Relaxed structures from a DFT study of Ni on Hf's site in HfO2 (P21/c)

They can include metastable forms and reference structures, such as a clean host or a free molecule. Learned potentials proposed many of the starting structures, and made any amorphous part.

A periodic cell (Hf47NiO96, net moment 2 μB), relaxed in HSE06:
144
Lattice="-4.2489 10.3633 -5.2169 4.2489 10.3633 5.2169 11.0918 -5.1816 -5.2374" pbc="T T T"
Ni 7.792 5.208 -8.619
O 6.267 6.4 -8.042
O 6.629 3.782 -7.664
O 6.644 8.984 -7.745
O 8.487 0.888 -7.055
O 8.481 6.019 -7.1
O 3.388 6.077 -7.053
O 8.492 11.228 -7.052
Hf 5.097 4.953 -6.765
Hf 5.09 10.134 -6.767
Hf 7.3 7.535 -6.359
Hf 7.302 2.356 -6.299
Hf 2.195 7.557 -6.312
O 8.982 -1.665 -6.02
O 3.902 3.472 -6.009
O 9.017 3.471 -6.01
O 9.018 8.624 -6.047
O -1.204 8.651 -6.011
O 3.901 8.654 -6.019
O 10.749 -3.737 -5.546
O 5.74 6.447 -5.381
O 10.848 6.43 -5.36
O 5.748 11.623 -5.351
O 5.738 1.25 -5.335
O 10.85 1.257 -5.35
O 0.618 6.452 -5.334
O 0.607 11.632 -5.327
O 10.856 11.642 -5.348
O 6.21 3.924 -5.088
O 1.103 9.117 -5.108
O 6.228 9.1 -5.132
O 8.064 6.856 -4.481
O 8.059 1.704 -4.415
O 2.945 6.888 -4.433
O -2.206 11.964 -4.406
O 2.929 12.084 -4.425
O 8.071 12.077 -4.439
Hf 9.806 -2.439 -4.182
Hf 4.66 7.989 -4.15
Hf 9.756 7.976 -4.156
Hf 4.65 2.802 -4.132
Hf 9.768 2.802 -4.137
Hf -0.485 7.997 -4.137
Hf -0.391 13.201 -4.125
Hf 4.654 13.174 -4.144
Hf 9.803 13.217 -4.126
Hf 6.891 0.193 -3.701
Hf 11.98 0.209 -3.72
Hf 1.755 5.407 -3.705
Hf 6.875 5.391 -3.708
Hf 11.994 5.392 -3.706
Hf 1.765 10.577 -3.701
Hf 6.882 10.589 -3.722
Hf 11.973 10.581 -3.713
Hf 6.874 15.764 -3.705
O 8.596 -0.898 -3.419
O 3.453 4.287 -3.394
O 8.582 4.294 -3.406
O -1.674 9.492 -3.381
O 3.47 9.481 -3.415
O 8.575 9.465 -3.424
O 8.561 14.648 -3.399
O 3.471 14.683 -3.416
O 5.313 1.327 -2.723
O 10.435 1.318 -2.74
O 0.193 6.523 -2.727
O 5.307 6.508 -2.746
O 10.41 6.509 -2.746
O 0.198 11.707 -2.726
O 5.308 11.696 -2.747
O 10.414 11.674 -2.738
O 5.306 16.879 -2.728
O 5.786 -1.337 -2.502
O 5.775 3.844 -2.489
O 10.903 3.841 -2.507
O 0.654 3.855 -2.518
O 0.653 9.034 -2.503
O 5.782 9.026 -2.508
O 10.894 9.024 -2.519
O 0.675 14.223 -2.503
O 5.777 14.213 -2.505
O 2.5 0.885 -1.774
O 7.624 0.867 -1.813
O 2.501 6.056 -1.819
O 7.623 6.066 -1.829
O 12.716 6.059 -1.836
O 2.502 11.233 -1.815
O 7.62 11.242 -1.832
O 2.495 16.45 -1.81
Hf 4.221 -0.213 -1.525
Hf -0.911 4.971 -1.523
Hf 4.204 4.956 -1.524
Hf 9.339 4.967 -1.536
Hf -0.881 10.124 -1.518
Hf 4.221 10.145 -1.534
Hf 9.331 10.147 -1.543
Hf -0.895 15.328 -1.515
Hf 4.213 15.342 -1.534
Hf 1.274 2.39 -1.153
Hf 6.451 2.369 -1.102
Hf 11.582 2.377 -1.088
Hf 1.326 7.551 -1.086
Hf 6.438 7.555 -1.101
Hf 11.555 7.562 -1.102
Hf 1.323 12.732 -1.089
Hf 6.445 12.741 -1.103
Hf 1.318 17.955 -1.063
O 3.029 3.463 -0.756
O 8.153 3.468 -0.809
O 13.298 3.479 -0.803
O 3.036 8.648 -0.798
O 8.143 8.658 -0.803
O 3.03 13.837 -0.816
O 4.876 6.437 -0.124
O 9.983 6.443 -0.125
O 4.879 11.624 -0.149
O 0.268 3.934 0.107
O 5.363 3.931 0.12
O 10.469 3.926 0.1
O 0.25 9.094 0.118
O 5.346 9.107 0.118
O 10.459 9.104 0.1
O 0.225 14.293 0.106
O 5.347 14.299 0.097
O 0.238 19.604 0.221
O 2.082 6.872 0.793
O 7.187 6.908 0.787
O 12.307 6.883 0.773
O 2.067 12.08 0.786
O 7.183 12.072 0.792
O 2.065 17.268 0.805
Hf 3.775 7.999 1.098
Hf 8.902 7.994 1.075
Hf 3.78 13.177 1.058
Hf 6.015 5.427 1.524
Hf 6.009 10.573 1.508
O 2.573 4.222 1.828
O 2.614 9.492 1.821
O 7.721 9.49 1.819
O 2.599 14.67 1.804
O 4.469 11.699 2.425
O 4.428 6.517 2.493
O 4.919 9.043 2.751
Hf 3.374 10.195 3.743

A periodic cell (Hf47NiO96, charge +1, net moment 1 μB), relaxed in HSE06:
144
Lattice="-4.2489 10.3633 -5.2169 4.2489 10.3633 5.2169 11.0918 -5.1816 -5.2374" pbc="T T T"
Hf 7.661 5.396 -9.007
O 6.04 6.304 -8.173
O 6.677 3.84 -7.737
O 6.651 8.824 -7.593
O 8.492 0.907 -7.046
O 3.373 6.075 -7.049
O 8.477 11.221 -7.043
O 8.33 6.359 -6.936
Hf 5.108 5.011 -6.802
Hf 5.123 10.088 -6.759
Hf 7.302 2.387 -6.322
Hf 2.19 7.556 -6.303
O 9.023 -1.728 -6.028
O 3.905 3.484 -6.023
O 8.974 3.571 -6
Ni 7.347 7.746 -5.996
O 8.959 8.635 -6
O -1.235 8.686 -5.978
O 3.91 8.668 -5.988
O 5.865 6.57 -5.467
O 10.874 -3.92 -5.425
O 10.86 11.619 -5.359
O 5.759 1.273 -5.341
O 10.842 1.265 -5.35
O 10.841 6.438 -5.345
O 0.623 6.457 -5.325
O 0.629 11.62 -5.333
O 5.746 11.554 -5.323
O 6.196 3.978 -5.134
O 6.357 9.048 -5.114
O 1.095 9.104 -5.088
O 8.013 6.975 -4.47
O 8.061 1.73 -4.435
O 2.974 6.865 -4.438
O -2.189 12.073 -4.384
O 2.939 12.073 -4.432
O 8.064 12.056 -4.445
Hf 4.646 2.814 -4.157
Hf 9.753 13.163 -4.151
Hf 9.777 -2.44 -4.115
Hf 9.768 2.802 -4.141
Hf -0.492 8.019 -4.112
Hf 4.659 7.977 -4.15
Hf 9.798 8.009 -4.124
Hf -0.46 13.163 -4.136
Hf 4.651 13.161 -4.136
Hf 6.901 0.214 -3.692
Hf 11.999 0.194 -3.706
Hf 1.752 5.4 -3.696
Hf 6.869 5.39 -3.733
Hf 11.987 5.399 -3.71
Hf 1.771 10.581 -3.705
Hf 6.906 10.586 -3.674
Hf 11.988 10.592 -3.709
Hf 6.864 15.748 -3.704
O 8.636 -0.884 -3.418
O 3.458 4.285 -3.399
O 8.592 4.335 -3.437
O 3.477 9.48 -3.415
O 8.608 9.482 -3.39
O 8.538 14.604 -3.406
O 3.47 14.659 -3.41
O -1.683 9.54 -3.311
O 5.309 6.492 -2.781
O 5.32 1.331 -2.734
O 10.431 1.292 -2.736
O 0.197 6.53 -2.722
O 10.412 6.52 -2.744
O 0.169 11.687 -2.71
O 5.318 11.698 -2.725
O 10.421 11.698 -2.737
O 5.301 16.878 -2.723
O 5.796 -1.334 -2.493
O 10.884 3.828 -2.517
O 0.66 3.853 -2.482
O 5.803 3.851 -2.523
O 0.66 9.039 -2.473
O 5.785 9.024 -2.519
O 10.92 9.039 -2.505
O 0.673 14.202 -2.5
O 5.771 14.215 -2.499
O 7.638 6.09 -1.872
O 2.509 0.886 -1.819
O 7.646 0.864 -1.826
O 12.721 6.044 -1.837
O 2.514 6.052 -1.82
O 2.498 11.237 -1.817
O 7.636 11.25 -1.819
O 2.507 16.435 -1.823
Hf 4.22 -0.211 -1.529
Hf -0.909 4.956 -1.503
Hf 4.226 4.951 -1.537
Hf 9.329 4.965 -1.538
Hf -0.826 10.131 -1.49
Hf 4.223 10.148 -1.53
Hf 9.349 10.152 -1.517
Hf -0.907 15.334 -1.539
Hf 4.218 15.337 -1.525
Hf 1.332 2.382 -1.1
Hf 6.453 2.361 -1.108
Hf 11.544 2.357 -1.095
Hf 1.336 7.532 -1.087
Hf 6.453 7.56 -1.104
Hf 11.56 7.555 -1.09
Hf 1.333 12.742 -1.092
Hf 6.45 12.755 -1.092
Hf 1.326 17.917 -1.096
O 3.04 3.469 -0.786
O 8.156 3.467 -0.816
O 13.259 3.453 -0.828
O 3.038 8.642 -0.805
O 8.153 8.662 -0.796
O 3.028 13.841 -0.797
O 4.882 6.44 -0.141
O 9.977 6.426 -0.128
O 4.873 11.626 -0.126
O 5.359 3.92 0.098
O 10.463 3.898 0.1
O 0.242 9.103 0.106
O 5.354 9.107 0.096
O 10.472 9.108 0.111
O 0.193 14.288 0.101
O 5.345 14.294 0.114
O 0.217 19.477 0.093
O 0.232 3.917 0.157
O 2.071 6.867 0.794
O 7.192 6.883 0.772
O 12.277 6.889 0.775
O 2.057 12.089 0.799
O 7.195 12.069 0.783
O 2.062 17.283 0.805
Hf 3.792 7.978 1.068
Hf 8.903 7.985 1.081
Hf 3.782 13.172 1.083
Hf 6.012 5.389 1.507
Hf 6.01 10.58 1.508
O 2.614 4.297 1.819
O 2.601 9.478 1.79
O 7.716 9.47 1.822
O 2.602 14.679 1.813
O 4.429 6.494 2.486
O 4.446 11.692 2.465
O 4.916 9.013 2.704
Hf 3.345 10.136 3.664

A periodic cell (Hf47NiO96, charge -3, net moment 1 μB), relaxed in HSE06:
144
Lattice="-4.2489 10.3633 -5.2169 4.2489 10.3633 5.2169 11.0918 -5.1816 -5.2374" pbc="T T T"
Hf 7.718 5.408 -8.947
O 6.166 6.522 -7.96
O 6.664 3.849 -7.7
O 6.644 9.024 -7.732
O 3.367 6.052 -7.025
O 8.475 6.053 -7.019
O 8.451 11.217 -7.024
O 8.421 0.795 -6.944
Hf 5.086 4.957 -6.767
Hf 5.082 10.146 -6.76
Hf 7.297 2.366 -6.308
Hf 2.171 7.563 -6.3
Hf 7.33 7.571 -6.319
O 9.029 3.442 -6.056
O -1.107 8.61 -6.076
O 9.029 -1.738 -6.043
O 3.911 3.46 -6.023
O 3.924 8.627 -6.046
O 9.037 8.657 -6.03
O 10.847 -3.851 -5.372
O 10.834 1.274 -5.353
O 5.753 6.44 -5.35
O 10.846 6.43 -5.352
O 5.722 1.253 -5.308
O 0.635 6.42 -5.327
O 0.612 11.62 -5.325
O 5.717 11.608 -5.347
O 10.64 11.491 -5.18
O 6.212 3.926 -5.105
O 1.172 9.117 -5.12
O 6.225 9.114 -5.121
O 11.187 14.43 -5.055
O 8.028 1.752 -4.392
O 2.949 6.897 -4.425
O 8.048 6.921 -4.419
O -2.188 12.105 -4.418
O 2.929 12.075 -4.418
O 7.99 12.127 -4.398
Hf 9.772 -2.371 -4.16
Hf 9.767 2.803 -4.151
Hf -0.594 7.962 -4.212
Hf 4.66 7.988 -4.153
Hf 9.781 8.004 -4.159
Hf 9.824 13.149 -4.187
Hf 4.642 2.814 -4.126
Hf -0.465 13.19 -4.118
Hf 4.654 13.161 -4.142
Hf 6.862 0.223 -3.696
Hf 12.002 0.22 -3.706
Hf 1.747 5.41 -3.691
Hf 6.876 5.403 -3.715
Hf 11.989 5.389 -3.705
Hf 1.74 10.555 -3.702
Hf 6.881 10.59 -3.703
Hf 11.958 10.614 -3.729
Hf 6.884 15.748 -3.692
O 8.593 -0.851 -3.44
O 3.483 4.327 -3.408
O 8.597 4.328 -3.445
O 3.486 9.487 -3.426
O 8.591 9.505 -3.422
O -1.629 9.551 -3.436
O 3.499 14.654 -3.445
O 8.584 14.67 -3.41
O 10.406 1.332 -2.741
O 5.319 1.362 -2.718
O 0.204 6.51 -2.712
O 5.314 6.52 -2.742
O 10.413 6.511 -2.74
O 0.189 11.696 -2.72
O 5.3 11.691 -2.726
O 10.403 11.716 -2.659
O 5.311 16.88 -2.727
O 5.801 -1.333 -2.516
O 10.878 3.838 -2.509
O 0.687 3.865 -2.493
O 5.792 3.863 -2.493
O 0.664 9.033 -2.498
O 5.791 9.022 -2.518
O 10.88 9.012 -2.509
O 0.672 14.189 -2.496
O 5.806 14.194 -2.509
O 2.499 0.874 -1.808
O 7.605 0.858 -1.801
O 7.619 6.045 -1.831
O 12.723 6.043 -1.816
O 2.52 6.073 -1.81
O 2.497 11.205 -1.808
O 7.603 11.219 -1.793
O 2.495 16.258 -1.773
Ni 1.623 18 -1.803
Hf 4.211 -0.239 -1.517
Hf -0.909 4.98 -1.53
Hf 4.23 4.979 -1.515
Hf 9.332 4.966 -1.537
Hf -0.896 10.144 -1.536
Hf 4.22 10.136 -1.532
Hf 9.344 10.154 -1.529
Hf 4.197 15.321 -1.534
Hf -0.838 15.404 -1.488
Hf 1.327 2.386 -1.097
Hf 6.426 2.377 -1.078
Hf 11.551 2.369 -1.09
Hf 11.56 7.549 -1.106
Hf 1.316 7.564 -1.097
Hf 6.448 7.556 -1.098
Hf 1.327 12.732 -1.09
Hf 6.437 12.74 -1.081
O 8.161 3.446 -0.832
O 13.238 3.448 -0.828
O 3.05 3.48 -0.804
O 3.044 8.646 -0.801
O 8.174 8.633 -0.825
O 3.087 13.746 -0.825
O 9.998 6.437 -0.13
O 4.892 6.459 -0.136
O 4.881 11.596 -0.114
O 5.354 3.935 0.118
O 10.452 3.931 0.098
O 0.235 3.957 0.109
O 0.232 9.108 0.112
O 5.379 9.094 0.078
O 10.475 9.111 0.1
O 0.292 14.246 0.11
O 5.361 14.278 0.125
O 2.054 6.903 0.791
O 7.236 6.869 0.755
O 12.294 6.909 0.798
O 2.074 12.061 0.806
O 7.173 12.115 0.812
O 2.04 17.267 1.041
Hf 3.802 7.984 1.104
Hf 8.905 7.991 1.074
Hf 3.782 13.173 1.092
Hf 5.992 10.565 1.523
Hf 6.022 5.435 1.584
O 2.587 4.295 1.813
O 2.548 9.445 1.821
O 7.761 9.535 1.754
O 2.61 14.66 1.807
O 4.327 6.444 2.425
O 4.438 11.734 2.495
O 4.853 9.145 2.624
Hf 3.376 10.112 3.717

A periodic cell (Hf47NiO96, charge -2, net moment 2 μB), relaxed in HSE06:
144
Lattice="-4.2489 10.3633 -5.2169 4.2489 10.3633 5.2169 11.0918 -5.1816 -5.2374" pbc="T T T"
Ni 7.854 5.306 -8.755
O 6.113 6.539 -7.914
O 6.635 3.806 -7.717
O 6.675 9.04 -7.733
O 8.488 0.883 -7.055
O 3.355 6.042 -7.031
O 8.502 6.06 -6.971
O 8.485 11.247 -7.043
Hf 5.13 4.986 -6.792
Hf 5.092 10.135 -6.764
Hf 7.308 7.529 -6.353
Hf 7.302 2.377 -6.333
Hf 2.194 7.546 -6.308
O 8.978 -1.673 -6.026
O 9.022 3.449 -6.026
O 3.918 3.47 -6.032
O -1.184 8.625 -6.04
O 3.91 8.637 -6.027
O 9.024 8.653 -6.038
O 10.709 -3.799 -5.496
O 5.742 1.258 -5.351
O 10.85 1.264 -5.351
O 10.851 11.62 -5.35
O 0.64 6.418 -5.341
O 5.738 6.438 -5.325
O 10.864 6.447 -5.345
O 0.624 11.609 -5.338
O 5.74 11.627 -5.349
O 6.229 3.931 -5.113
O 1.116 9.103 -5.112
O 6.215 9.117 -5.122
O 8.049 1.714 -4.423
O 2.936 6.901 -4.412
O 8.034 6.921 -4.411
O -2.223 12.074 -4.417
O 2.936 12.08 -4.426
O 8.062 12.092 -4.433
Hf 4.661 2.813 -4.154
Hf 9.764 2.807 -4.151
Hf 9.761 7.986 -4.156
Hf 9.813 13.226 -4.157
Hf 9.812 -2.436 -4.148
Hf -0.466 8.001 -4.127
Hf 4.662 7.988 -4.145
Hf -0.543 13.123 -4.141
Hf 4.648 13.17 -4.147
Hf 6.892 0.204 -3.703
Hf 11.981 0.217 -3.716
Hf 1.756 5.391 -3.692
Hf 6.871 5.405 -3.708
Hf 11.986 5.4 -3.714
Hf 1.754 10.572 -3.696
Hf 6.886 10.592 -3.723
Hf 11.988 10.586 -3.718
Hf 6.874 15.765 -3.703
O 8.598 -0.887 -3.416
O 3.477 4.305 -3.412
O 8.587 4.314 -3.427
O -1.562 9.463 -3.389
O 3.489 9.5 -3.426
O 8.593 9.497 -3.43
O 3.467 14.672 -3.424
O 8.573 14.673 -3.426
O 5.315 1.333 -2.735
O 10.419 1.334 -2.74
O 0.197 6.516 -2.722
O 5.303 6.516 -2.722
O 10.402 6.513 -2.744
O 0.206 11.696 -2.72
O 5.316 11.7 -2.745
O 10.42 11.682 -2.749
O 5.296 16.879 -2.735
O 5.789 -1.343 -2.505
O 0.663 3.837 -2.494
O 5.785 3.847 -2.503
O 10.893 3.847 -2.513
O 0.733 9.026 -2.49
O 5.794 9.026 -2.511
O 10.895 9.024 -2.515
O 0.666 14.213 -2.487
O 5.774 14.212 -2.506
O 2.513 0.863 -1.832
O 7.617 0.864 -1.81
O 2.503 6.048 -1.804
O 7.61 6.046 -1.811
O 12.703 6.054 -1.836
O 2.519 11.245 -1.817
O 7.617 11.233 -1.822
O 2.49 16.414 -1.812
Hf 4.218 -0.222 -1.531
Hf 4.214 4.948 -1.516
Hf -0.896 4.953 -1.515
Hf 9.335 4.967 -1.539
Hf -0.917 10.142 -1.544
Hf 4.229 10.15 -1.541
Hf 9.338 10.151 -1.544
Hf -0.892 15.332 -1.52
Hf 4.205 15.335 -1.532
Hf 6.431 2.373 -1.089
Hf 11.566 2.381 -1.093
Hf 1.328 7.56 -1.089
Hf 6.435 7.552 -1.094
Hf 11.561 7.561 -1.098
Hf 1.324 12.738 -1.09
Hf 6.457 12.751 -1.101
Hf 1.309 17.961 -1.075
Hf 1.307 2.32 -1.044
O 3.032 3.458 -0.805
O 8.153 3.46 -0.819
O 13.242 3.498 -0.814
O 3.055 8.646 -0.81
O 8.154 8.639 -0.822
O 3.046 13.826 -0.805
O 4.868 6.432 -0.115
O 9.977 6.44 -0.13
O 4.889 11.621 -0.14
O 0.238 3.948 0.114
O 5.344 3.914 0.107
O 10.456 3.932 0.101
O 0.24 9.105 0.115
O 5.36 9.106 0.094
O 10.454 9.112 0.101
O 0.245 14.29 0.116
O 5.359 14.28 0.11
O 0.222 19.479 0.062
O 2.07 6.91 0.803
O 7.176 6.897 0.794
O 12.278 6.91 0.791
O 2.081 12.077 0.796
O 7.198 12.083 0.78
O 2.073 17.26 0.792
Hf 3.785 8 1.086
Hf 8.898 7.984 1.07
Hf 3.797 13.167 1.086
Hf 5.987 5.387 1.524
Hf 6.016 10.581 1.502
O 2.615 4.329 1.805
O 2.608 9.492 1.805
O 7.735 9.491 1.788
O 2.61 14.665 1.806
O 4.46 11.678 2.448
O 4.434 6.529 2.495
O 4.934 9.037 2.692
Hf 3.372 10.171 3.717

A periodic cell (Hf47NiO96, charge -1, net moment 1 μB), relaxed in HSE06:
144
Lattice="-4.2489 10.3633 -5.2169 4.2489 10.3633 5.2169 11.0918 -5.1816 -5.2374" pbc="T T T"
Hf 7.735 5.387 -8.923
O 6.172 6.519 -7.957
O 6.639 3.857 -7.725
O 6.65 9.028 -7.726
O 8.485 0.889 -7.05
O 3.309 6.073 -7.025
O 8.489 6.06 -7.047
O 8.477 11.247 -7.046
Hf 4.996 5.015 -6.758
Hf 5.059 10.133 -6.755
Hf 7.283 2.384 -6.315
Hf 7.303 7.548 -6.325
O 9.025 -1.705 -6.036
O 3.905 3.449 -6.024
O 9.007 3.469 -6.027
Ni 2.301 7.659 -6.021
O 3.883 8.625 -6.001
O -1.222 8.657 -6.01
O 9.013 8.652 -6.033
O 10.855 -3.929 -5.354
O 10.852 1.259 -5.364
O 10.86 6.442 -5.36
O 0.741 6.539 -5.416
O 5.727 1.249 -5.341
O 5.742 6.448 -5.341
O 0.622 11.64 -5.342
O 5.738 11.615 -5.347
O 10.852 11.624 -5.344
O 6.209 3.923 -5.105
O 6.206 9.109 -5.123
O 1.096 9.164 -5.065
O 8.035 1.7 -4.427
O 2.946 6.937 -4.441
O 8.051 6.894 -4.436
O -2.18 12.079 -4.421
O 2.945 12.069 -4.436
O 8.046 12.085 -4.427
Hf 9.766 -2.377 -4.153
Hf 9.748 2.798 -4.15
Hf -0.431 8.002 -4.159
Hf 9.766 7.99 -4.154
Hf 4.656 2.799 -4.142
Hf 4.676 8.008 -4.136
Hf -0.465 13.166 -4.14
Hf 4.652 13.18 -4.137
Hf 9.758 13.187 -4.132
Hf 6.861 0.175 -3.689
Hf 11.98 0.214 -3.713
Hf 1.76 5.41 -3.746
Hf 6.87 5.393 -3.712
Hf 11.987 5.397 -3.724
Hf 1.764 10.594 -3.696
Hf 6.873 10.585 -3.707
Hf 11.988 10.592 -3.711
Hf 6.858 15.815 -3.67
O 8.597 -0.874 -3.42
O 3.481 4.33 -3.441
O 8.584 4.303 -3.422
O -1.638 9.482 -3.403
O 3.48 9.491 -3.399
O 8.584 9.487 -3.423
O 3.426 14.618 -3.401
O 8.573 14.674 -3.412
O 5.152 16.711 -2.919
O 0.198 6.506 -2.765
O 10.426 6.513 -2.762
O 5.313 1.311 -2.731
O 10.407 1.326 -2.738
O 5.306 6.516 -2.738
O 0.197 11.699 -2.728
O 5.304 11.684 -2.735
O 10.416 11.702 -2.735
O 5.79 -1.444 -2.45
O 5.774 3.84 -2.502
O 10.897 3.844 -2.513
O 0.68 3.851 -2.513
O 0.672 9.025 -2.482
O 5.795 9.031 -2.503
O 10.894 9.033 -2.511
O 0.655 14.212 -2.496
O 5.782 14.177 -2.506
O 2.514 6.081 -1.855
O 2.522 0.865 -1.81
O 7.611 0.863 -1.813
O 7.614 6.05 -1.823
O 12.738 6.058 -1.843
O 2.511 11.245 -1.801
O 7.614 11.233 -1.819
O 2.501 16.42 -1.815
Hf 4.27 15.389 -1.563
Hf 4.272 -0.272 -1.521
Hf -0.891 4.965 -1.534
Hf 4.214 4.971 -1.539
Hf 9.339 4.967 -1.533
Hf -0.891 10.143 -1.522
Hf 9.326 10.134 -1.525
Hf 4.223 10.151 -1.524
Hf -0.9 15.334 -1.523
Hf 1.336 2.36 -1.099
Hf 6.436 2.372 -1.093
Hf 11.544 2.382 -1.094
Hf 1.33 7.556 -1.095
Hf 6.448 7.555 -1.088
Hf 11.561 7.557 -1.115
Hf 6.437 12.736 -1.099
Hf 1.346 12.757 -1.088
Hf 1.33 17.914 -1.084
O 3.033 3.478 -0.811
O 8.15 3.469 -0.812
O 13.264 3.472 -0.81
O 8.156 8.641 -0.806
O 3.037 8.652 -0.797
O 3.048 13.849 -0.799
O 10.009 6.462 -0.182
O 4.856 6.439 -0.129
O 4.878 11.629 -0.119
O 0.243 3.927 0.109
O 5.346 3.928 0.104
O 10.455 3.935 0.102
O 0.231 9.103 0.117
O 5.351 9.111 0.11
O 10.469 9.1 0.11
O 0.236 14.294 0.116
O 5.349 14.321 0.096
O 0.237 19.467 0.119
O 2.072 6.889 0.788
O 7.153 6.903 0.786
O 12.313 6.902 0.761
O 2.076 12.083 0.799
O 7.181 12.085 0.8
O 2.1 17.242 0.782
Hf 8.919 7.946 1.111
Hf 3.79 7.985 1.08
Hf 3.789 13.181 1.068
Hf 6.009 5.39 1.521
Hf 6.031 10.574 1.535
O 2.601 4.307 1.809
O 2.607 9.481 1.808
O 7.74 9.475 1.81
O 2.6 14.665 1.814
O 4.434 6.513 2.494
O 4.449 11.695 2.49
O 4.92 9.024 2.721
Hf 3.355 10.145 3.691

A periodic cell (Hf47NiO96, charge +1, net moment 1 μB), relaxed in HSE06:
144
Lattice="-4.2489 10.3633 -5.2169 4.2489 10.3633 5.2169 11.0918 -5.1816 -5.2374" pbc="T T T"
Hf 7.743 5.438 -8.932
O 5.929 6.355 -8.147
O 6.64 3.846 -7.71
O 6.627 8.709 -7.633
O 8.487 0.898 -7.05
O 3.348 6.041 -7.024
O 8.272 6.215 -6.992
O 8.469 11.206 -7.036
Hf 5.14 10.074 -6.763
Hf 5.067 4.947 -6.72
Hf 7.3 2.38 -6.318
Hf 2.191 7.554 -6.302
O 9.013 -1.702 -6.058
O 3.895 3.448 -6.024
O 8.99 3.508 -6.012
Ni 7.39 7.657 -6.036
O 8.971 8.606 -6.017
O -1.226 8.679 -5.985
O 3.916 8.658 -6.008
O 5.864 6.529 -5.487
O 10.857 -3.907 -5.364
O 10.849 1.283 -5.363
O 10.854 11.624 -5.355
O 5.745 1.263 -5.334
O 0.624 6.455 -5.324
O 10.837 6.458 -5.345
O 0.631 11.616 -5.332
O 5.756 11.552 -5.333
O 6.18 3.942 -5.105
O 6.365 9.034 -5.136
O 1.1 9.1 -5.089
O 8.035 6.942 -4.488
O 8.048 1.73 -4.426
O 2.982 6.868 -4.444
O -2.164 12.076 -4.439
O 2.938 12.075 -4.422
O 8.057 12.096 -4.415
Hf 9.745 -2.349 -4.192
Hf 4.677 7.981 -4.167
Hf 4.639 2.791 -4.129
Hf 9.772 2.793 -4.148
Hf -0.48 8.016 -4.113
Hf 9.795 8.006 -4.139
Hf -0.45 13.168 -4.14
Hf 4.652 13.16 -4.135
Hf 9.783 13.176 -4.146
Hf 6.887 0.22 -3.69
Hf 12.025 0.222 -3.732
Hf 1.761 5.404 -3.7
Hf 6.878 5.38 -3.74
Hf 11.99 5.394 -3.713
Hf 1.758 10.575 -3.691
Hf 6.908 10.577 -3.691
Hf 11.985 10.592 -3.713
Hf 6.86 15.762 -3.704
O 8.638 -0.845 -3.436
O 3.467 4.295 -3.412
O 8.599 4.328 -3.441
O 3.475 9.469 -3.418
O 8.612 9.491 -3.407
O 3.476 14.663 -3.41
O 8.61 14.704 -3.426
O -1.685 9.54 -3.348
O 5.32 6.494 -2.793
O 5.319 1.328 -2.724
O 10.443 1.267 -2.746
O 0.196 6.535 -2.729
O 10.415 6.515 -2.745
O 0.174 11.701 -2.714
O 5.314 11.693 -2.729
O 10.421 11.698 -2.736
O 5.302 16.881 -2.729
O 5.795 -1.334 -2.495
O 5.799 3.846 -2.51
O 10.887 3.816 -2.51
O 0.666 3.856 -2.497
O 5.791 9.023 -2.528
O 10.916 9.035 -2.512
O 0.618 9.063 -2.474
O 0.675 14.209 -2.499
O 5.785 14.211 -2.505
O 7.643 6.084 -1.879
O 2.513 0.887 -1.826
O 7.65 0.853 -1.814
O 12.722 6.045 -1.822
O 2.507 6.074 -1.823
O 2.505 11.238 -1.818
O 7.622 11.233 -1.815
O 2.508 16.436 -1.818
Hf 4.22 -0.217 -1.525
Hf -0.893 4.984 -1.532
Hf 4.222 4.964 -1.54
Hf 9.335 4.959 -1.541
Hf 4.222 10.142 -1.538
Hf -0.959 10.208 -1.484
Hf 9.344 10.153 -1.522
Hf -0.911 15.319 -1.535
Hf 4.219 15.335 -1.526
Hf 1.336 2.379 -1.1
Hf 6.461 2.356 -1.098
Hf 11.555 2.359 -1.088
Hf 1.316 7.579 -1.101
Hf 6.455 7.556 -1.111
Hf 11.546 7.555 -1.106
Hf 1.331 12.737 -1.097
Hf 6.427 12.732 -1.093
Hf 1.324 17.923 -1.087
O 13.273 3.449 -0.823
O 3.041 3.479 -0.802
O 8.164 3.462 -0.814
O 3.032 8.657 -0.798
O 8.159 8.652 -0.806
O 3.032 13.836 -0.802
O 4.881 6.444 -0.144
O 9.984 6.427 -0.129
O 4.863 11.618 -0.12
O 5.359 3.924 0.102
O 10.473 3.905 0.106
O 0.234 3.952 0.127
O 0.218 9.129 0.112
O 5.357 9.103 0.095
O 10.473 9.107 0.108
O 0.197 14.294 0.099
O 5.348 14.291 0.107
O 0.237 19.493 0.121
O 2.067 6.895 0.793
O 7.194 6.882 0.767
O 12.28 6.914 0.777
O 2.055 12.089 0.801
O 7.181 12.066 0.789
O 2.06 17.288 0.811
Hf 3.795 7.989 1.073
Hf 8.9 7.989 1.078
Hf 3.782 13.173 1.082
Hf 6.011 5.393 1.512
Hf 6.004 10.575 1.516
O 2.619 4.305 1.807
O 2.608 9.484 1.806
O 7.717 9.472 1.817
O 2.609 14.689 1.797
O 4.427 6.5 2.487
O 4.44 11.696 2.489
O 4.918 9.021 2.714
Hf 3.352 10.144 3.692
